Relaxed structures: Fm-3m ZrN(100) on I4/mmm VNi3(001)

5 cells of ZrN(100) on 4 of VNi3(001), with [031] along [100]; the film is strained by −3.8% and −3.8% in the plane and +1.3% along its normal. The learned potential PET-MAD placed the film on the substrate, for up to three pairs of terminations. DFT then relaxed up to 6 Å on each side of the interface, with the rest of the substrate held and the rest of the film rigid, and the same atoms of each slab alone.

The interface (30 N, 48 Ni, 16 V and 30 Zr atoms), relaxed in r2SCAN+rVV10:
124
Lattice="6.968 0 0 0 6.968 0 0 0 40.32" pbc="T T F"
V 0.002 0.002 6.848
V 3.486 0.002 6.848
V 0.002 3.486 6.848
V 3.486 3.486 6.848
Ni 1.742 1.743 6.897
Ni 5.226 1.743 6.897
Ni 1.742 5.227 6.897
Ni 5.226 5.227 6.897
Ni 1.742 0 8.608
Ni 5.226 0 8.608
Ni 0.001 1.742 8.608
Ni 3.485 1.742 8.608
Ni 1.742 3.484 8.608
Ni 5.226 3.484 8.608
Ni 0.001 5.226 8.608
Ni 3.485 5.226 8.608
Ni 0.001 0.002 10.391
Ni 3.485 0.002 10.391
V 1.74 1.743 10.406
V 5.224 1.743 10.406
Ni 0.001 3.486 10.391
Ni 3.485 3.486 10.391
V 1.74 5.227 10.406
V 5.224 5.227 10.406
Ni 1.742 0 12.161
Ni 5.226 0 12.161
Ni 0 1.742 12.161
Ni 3.484 1.742 12.161
Ni 1.742 3.484 12.161
Ni 5.226 3.484 12.161
Ni 0 5.226 12.161
Ni 3.484 5.226 12.161
V 0 0 13.938
V 3.484 0 13.938
Ni 1.742 1.742 13.938
Ni 5.226 1.742 13.938
V 0 3.484 13.938
V 3.484 3.484 13.938
Ni 1.742 5.226 13.938
Ni 5.226 5.226 13.938
Ni 1.752 0.009 15.712
Ni 5.206 0.005 15.712
Ni 0 1.742 15.701
Ni 3.485 1.743 15.719
Ni 1.761 3.478 15.713
Ni 5.217 3.475 15.713
Ni 0 5.225 15.699
Ni 3.485 5.225 15.717
Ni 6.946 0.032 17.445
Ni 0.014 3.45 17.449
V 5.219 1.736 17.536
V 1.749 1.75 17.531
V 1.776 5.247 17.459
V 5.195 5.2 17.466
Ni 3.479 0.078 17.572
Ni 3.498 3.406 17.585
Ni -0.001 5.23 19.014
Ni 0.002 1.734 19.17
Ni 1.71 3.503 19.189
Ni 5.307 3.52 19.222
Ni 3.484 5.229 19.158
Ni 1.676 6.921 19.184
Ni 5.246 6.961 19.199
Ni 3.465 1.751 19.649
Zr 5.557 1.105 21.549
Zr 1.31 2.46 21.537
Zr 4.09 3.886 21.501
Zr 6.92 5.271 21.46
Zr 2.774 6.637 21.506
N 3.434 1.778 21.771
N 0.668 0.363 21.941
N 6.202 3.205 21.931
N 2.01 4.561 21.965
N 4.855 5.966 21.954
N 5.521 1.087 24.041
N 1.345 2.476 24.047
Zr 0.65 0.384 24.11
Zr 3.433 1.781 24.095
Zr 6.217 3.18 24.107
N 4.129 3.868 24.063
Zr 2.037 4.569 24.107
N 6.917 5.266 24.117
Zr 4.831 5.962 24.105
N 2.74 6.663 24.065
N 0.646 0.388 26.46
Zr 5.524 1.085 26.46
N 3.433 1.781 26.46
Zr 1.343 2.478 26.46
N 6.221 3.175 26.46
Zr 4.13 3.872 26.46
N 2.04 4.569 26.46
Zr 6.918 5.265 26.46
N 4.827 5.962 26.46
Zr 2.737 6.659 26.46
Zr 0.646 0.388 28.779
N 5.524 1.085 28.779
Zr 3.433 1.781 28.779
N 1.343 2.478 28.779
Zr 6.221 3.175 28.779
N 4.13 3.872 28.779
Zr 2.04 4.569 28.779
N 6.918 5.265 28.779
Zr 4.827 5.962 28.779
N 2.737 6.659 28.779
N 0.645 0.387 31.117
Zr 5.522 1.083 31.079
N 3.433 1.78 31.117
Zr 1.341 2.477 31.079
N 6.22 3.174 31.117
Zr 4.128 3.87 31.079
N 2.039 4.567 31.117
Zr 6.915 5.264 31.079
N 4.826 5.961 31.117
Zr 2.735 6.657 31.079
Zr 0.645 0.388 33.3
Zr 3.433 1.782 33.3
Zr 6.22 3.176 33.3
Zr 2.039 4.569 33.3
Zr 4.826 5.963 33.3
N 5.524 1.086 33.539
N 1.343 2.479 33.539
N 4.131 3.873 33.539
N 6.918 5.267 33.539
N 2.737 6.66 33.539

The strained slab of Fm-3m ZrN(100) alone (30 N and 30 Zr atoms), relaxed in r2SCAN+rVV10:
60
Lattice="6.968 0 0 0 6.968 0 0 0 25.6" pbc="T T F"
N 0.647 0.39 6.922
N 3.435 1.783 6.922
N 6.222 3.177 6.922
N 2.041 4.57 6.922
N 4.828 5.964 6.922
Zr 5.525 1.086 7.08
Zr 1.344 2.48 7.08
Zr 4.131 3.874 7.08
Zr 6.919 5.267 7.08
Zr 2.738 6.661 7.08
Zr 0.647 0.39 9.313
N 5.525 1.086 9.306
Zr 3.434 1.783 9.313
N 1.344 2.48 9.306
Zr 6.222 3.177 9.313
N 4.131 3.873 9.306
Zr 2.041 4.57 9.313
N 6.918 5.267 9.306
Zr 4.828 5.964 9.313
N 2.738 6.661 9.306
N 0.647 0.389 11.64
Zr 5.525 1.086 11.64
N 3.434 1.783 11.64
Zr 1.344 2.48 11.64
N 6.222 3.176 11.64
Zr 4.131 3.873 11.64
N 2.041 4.57 11.64
Zr 6.918 5.267 11.64
N 4.828 5.964 11.64
Zr 2.737 6.66 11.64
Zr 0.647 0.389 13.959
N 5.525 1.086 13.959
Zr 3.434 1.783 13.959
N 1.344 2.48 13.959
Zr 6.222 3.176 13.959
N 4.131 3.873 13.959
Zr 2.041 4.57 13.959
N 6.918 5.267 13.959
Zr 4.828 5.964 13.959
N 2.737 6.66 13.959
N 0.646 0.388 16.297
Zr 5.522 1.085 16.259
N 3.433 1.782 16.297
Zr 1.342 2.478 16.259
N 6.221 3.175 16.297
Zr 4.129 3.872 16.259
N 2.04 4.569 16.297
Zr 6.916 5.265 16.259
N 4.827 5.963 16.297
Zr 2.735 6.659 16.259
Zr 0.646 0.39 18.48
Zr 3.433 1.784 18.48
Zr 6.221 3.177 18.48
Zr 2.04 4.571 18.48
Zr 4.827 5.964 18.48
N 5.525 1.087 18.719
N 1.344 2.481 18.719
N 4.131 3.874 18.719
N 6.919 5.268 18.719
N 2.738 6.662 18.719

The interface (30 N, 48 Ni, 16 V and 30 Zr atoms), relaxed in r2SCAN+rVV10:
124
Lattice="6.968 0 0 0 6.968 0 0 0 40.32" pbc="T T F"
Ni 1.743 0 6.865
Ni 5.227 0 6.865
Ni 0.002 1.743 6.866
Ni 3.486 1.743 6.866
Ni 1.743 3.484 6.865
Ni 5.227 3.484 6.865
Ni 0.002 5.227 6.866
Ni 3.486 5.227 6.866
Ni 0 0 8.52
Ni 3.484 0 8.52
V 1.743 1.743 8.513
V 5.227 1.743 8.513
Ni 0 3.484 8.52
Ni 3.484 3.484 8.52
V 1.743 5.227 8.513
V 5.227 5.227 8.513
Ni 1.743 0 10.307
Ni 5.227 0 10.307
Ni 0.001 1.741 10.307
Ni 3.485 1.741 10.307
Ni 1.743 3.484 10.307
Ni 5.227 3.484 10.307
Ni 0.001 5.225 10.307
Ni 3.485 5.225 10.307
V 0 0 12.063
V 3.484 0 12.063
Ni 1.742 1.742 12.063
Ni 5.226 1.742 12.063
V 0 3.484 12.063
V 3.484 3.484 12.063
Ni 1.742 5.226 12.063
Ni 5.226 5.226 12.063
Ni 1.742 0 13.841
Ni 5.226 0 13.841
Ni 0 1.742 13.841
Ni 3.484 1.742 13.841
Ni 1.742 3.484 13.841
Ni 5.226 3.484 13.841
Ni 0 5.226 13.841
Ni 3.484 5.226 13.841
V 1.756 1.738 15.594
V 5.21 1.758 15.603
Ni 3.508 3.505 15.631
Ni 6.95 3.5 15.634
V 1.76 5.231 15.61
V 5.208 5.228 15.618
Ni 6.962 6.949 15.619
Ni 3.497 6.964 15.627
Ni 6.948 1.723 17.328
Ni 1.795 6.931 17.343
Ni 5.19 0.004 17.392
Ni 3.487 1.764 17.41
Ni 1.788 3.513 17.36
Ni 6.942 5.223 17.43
Ni 5.174 3.54 17.484
Ni 3.532 5.246 17.544
V 0.113 3.404 18.941
Ni 1.696 1.554 19.035
V 6.855 6.948 18.989
Ni 5.224 1.901 19.186
Ni 1.764 5.432 19.252
V 3.719 0.158 19.354
V 3.05 3.435 19.398
Ni 5.263 4.799 19.832
Zr 1.777 1.271 21.491
Zr 4.667 2.651 21.637
Zr 5.971 6.899 21.645
Zr 0.475 4.123 21.653
Zr 3.192 5.458 21.68
N 3.863 0.562 21.761
N 2.566 3.344 21.768
N 5.324 4.776 21.823
N 6.738 2.017 21.969
N 1.096 6.181 21.951
Zr 3.906 0.585 24.092
N 1.832 1.292 24.092
Zr 6.712 1.988 24.124
N 4.615 2.675 24.056
Zr 2.531 3.366 24.096
N 0.438 4.079 24.067
Zr 5.313 4.767 24.102
N 3.218 5.461 24.053
Zr 1.119 6.175 24.122
N 5.995 6.859 24.07
N 3.916 0.59 26.447
Zr 1.826 1.286 26.447
N 6.704 1.983 26.447
Zr 4.613 2.68 26.447
N 2.523 3.377 26.447
Zr 0.432 4.074 26.447
N 5.31 4.77 26.447
Zr 3.22 5.467 26.447
N 1.129 6.164 26.447
Zr 6.007 6.861 26.447
Zr 3.916 0.59 28.767
N 1.826 1.286 28.767
Zr 6.704 1.983 28.767
N 4.613 2.68 28.767
Zr 2.523 3.377 28.767
N 0.432 4.074 28.767
Zr 5.31 4.77 28.767
N 3.22 5.467 28.767
Zr 1.129 6.164 28.767
N 6.007 6.861 28.767
N 3.916 0.588 31.104
Zr 1.824 1.285 31.067
N 6.703 1.982 31.104
Zr 4.611 2.678 31.067
N 2.522 3.376 31.104
Zr 0.43 4.072 31.067
N 5.309 4.769 31.104
Zr 3.217 5.465 31.067
N 1.128 6.163 31.104
Zr 6.005 6.859 31.067
Zr 3.916 0.59 33.287
Zr 6.703 1.984 33.287
Zr 2.522 3.377 33.287
Zr 5.309 4.771 33.287
Zr 1.128 6.165 33.287
N 1.826 1.288 33.526
N 4.613 2.681 33.526
N 0.433 4.075 33.526
N 3.22 5.468 33.526
N 6.007 6.862 33.526
